Relaxed point defects in HfZr2C3 (Immm)

Each is one defect in a periodic cell, named by the atoms that it adds and removes. Nearby atoms may have rearranged, and its site needn't be the most stable one. Unless it was free, the lattice is the bulk crystal's, which may come from another functional.

Cu in place of one Hf atom (C27CuHf8Zr18, net moment 0.7 μB), relaxed in r2SCAN:
54
Lattice="9.9431 0 0 0 9.9436 0 -4.9716 -4.9718 7.0338" pbc="T T T"
Cu 0 0 0
Hf 3.294 0 0
Hf 6.649 0 0
C 4.972 1.639 0
C 1.689 1.665 0
C 8.255 1.665 0
Zr 0 3.289 0
Zr 3.303 3.303 0
Zr 6.64 3.303 0
C 1.658 4.972 0
C 4.972 4.972 0
C 8.286 4.972 0
Zr 3.303 6.64 0
Zr 6.64 6.64 0
Zr 0 6.655 0
C 1.689 8.278 0
C 4.972 8.304 0
C 8.255 8.278 0
Zr -1.645 -1.644 2.333
Zr 1.645 -1.644 2.333
C 3.305 0 2.339
C 6.638 0 2.339
Zr -1.645 1.644 2.333
Zr 1.645 1.644 2.333
Zr 4.972 1.659 2.343
C 0 3.324 2.339
C 3.314 3.334 2.341
C 6.63 3.334 2.341
Hf 1.658 4.972 2.341
Hf 8.285 4.972 2.341
C 0 6.619 2.339
C 3.314 6.61 2.341
C 6.63 6.61 2.341
Zr 4.972 8.284 2.343
C 0 0 2.415
Hf 4.972 4.972 2.35
C 4.972 4.972 4.619
Zr 0 -3.313 4.691
C -1.658 -1.638 4.693
C 1.658 -1.638 4.693
C 4.972 -1.648 4.695
Hf -3.313 0 4.692
Hf 0 0 4.684
Hf 3.313 0 4.692
C -1.658 1.638 4.693
C 1.658 1.638 4.693
C 4.972 1.648 4.695
Zr 0 3.313 4.691
Zr 3.326 3.327 4.701
Zr 6.617 3.327 4.701
C -1.667 4.972 4.695
C 1.667 4.972 4.695
Zr 3.326 6.616 4.701
Zr 6.617 6.616 4.701

Cu in place of one Zr atom (C27CuHf9Zr17, net moment 0.7 μB), relaxed in r2SCAN:
54
Lattice="9.9431 0 0 0 9.9436 0 -4.9716 -4.9718 7.0338" pbc="T T T"
Hf 0.005 0.021 0.002
Hf 3.311 0.009 0.002
Hf 6.641 0.009 0.002
C 1.691 1.607 0.002
C 4.976 1.637 0.002
C 8.263 1.608 0.002
Cu 0 3.333 0.001
Zr 3.293 3.316 0.002
Zr 6.659 3.315 0.002
C 1.686 4.998 0.002
C 4.976 4.974 0.002
C 8.268 4.997 0.002
Zr 0.005 6.604 0.002
Zr 3.31 6.62 0.002
Zr 6.643 6.62 0.002
C 1.664 8.306 0.002
C 4.976 8.307 0.001
C 8.288 8.306 0.002
Zr -1.655 -1.655 2.345
Zr 1.664 -1.655 2.346
C 0.004 0.013 2.337
C 3.32 0.001 2.345
C 6.632 0.001 2.345
Zr -1.639 1.674 2.323
Zr 1.648 1.674 2.323
Zr 4.977 1.659 2.343
C 3.309 3.337 2.339
C 6.644 3.337 2.339
Hf -1.642 4.966 2.331
Hf 1.652 4.966 2.331
Hf 4.977 4.977 2.346
C 0.005 6.602 2.339
C 3.321 6.613 2.347
C 6.632 6.613 2.347
Zr 4.976 -1.655 2.364
C 0.005 3.341 2.373
Zr -3.323 -3.297 4.715
Zr 0.005 -3.313 4.694
Zr 3.333 -3.297 4.714
C -1.663 -1.634 4.698
C 1.672 -1.634 4.698
C 4.976 -1.63 4.665
Hf -3.32 -0.006 4.706
Hf 0.005 0.006 4.691
Hf 3.329 -0.006 4.706
C -1.651 1.641 4.69
C 1.66 1.641 4.69
C 4.976 1.63 4.698
Zr -3.307 3.317 4.692
Zr 0.005 3.317 4.673
Zr 3.317 3.317 4.692
C -1.651 4.973 4.692
C 1.661 4.973 4.692
C 4.976 4.984 4.7

Cu in place of one C atom (C26CuHf9Zr18), relaxed in r2SCAN:
54
Lattice="9.9431 0 0 0 9.9436 0 -4.9716 -4.9718 7.0338" pbc="T T T"
Hf 0.006 0 0
Hf 3.308 0 0
Hf 6.629 0 0
C 1.657 1.63 0
C 4.971 1.637 0
C 8.287 1.637 0
Zr 3.427 3.2 0
Zr 9.83 3.2 0
Zr 6.629 3.32 0
Cu 1.657 4.972 0
C 4.976 4.972 0
C 8.281 4.972 0
Zr 6.629 6.623 0
Zr 3.427 6.743 0
Zr 9.83 6.743 0
C 1.657 8.313 0
C 4.971 8.306 0
C 8.287 8.306 0
C 0.001 0 2.344
C 3.313 0 2.344
C 6.629 0 2.342
Zr -1.654 1.661 2.347
Zr 1.657 1.66 2.344
Zr 4.968 1.661 2.347
C 6.629 3.335 2.344
Hf -1.655 4.972 2.344
Hf 4.969 4.972 2.344
C 6.629 6.608 2.344
Zr -1.654 8.283 2.347
Zr 1.657 8.283 2.344
Zr 4.968 8.283 2.347
C -0.002 3.332 2.351
C 3.316 3.332 2.351
C -0.002 6.611 2.351
C 3.316 6.611 2.351
Hf 1.657 4.972 2.516
Hf 6.629 0 4.517
Zr -3.314 -3.312 4.69
Zr -0.003 -3.311 4.686
Zr 3.318 -3.311 4.686
C -1.655 -1.64 4.683
C 1.657 -1.636 4.689
C 4.969 -1.64 4.683
Hf -0.002 0 4.69
Hf 3.316 0 4.69
C -1.655 1.64 4.683
C 1.657 1.636 4.689
C 4.969 1.64 4.683
Zr -3.314 3.312 4.69
Zr -0.003 3.311 4.686
Zr 3.318 3.311 4.686
C -1.658 4.972 4.69
C 1.657 4.972 4.692
C 4.973 4.972 4.69
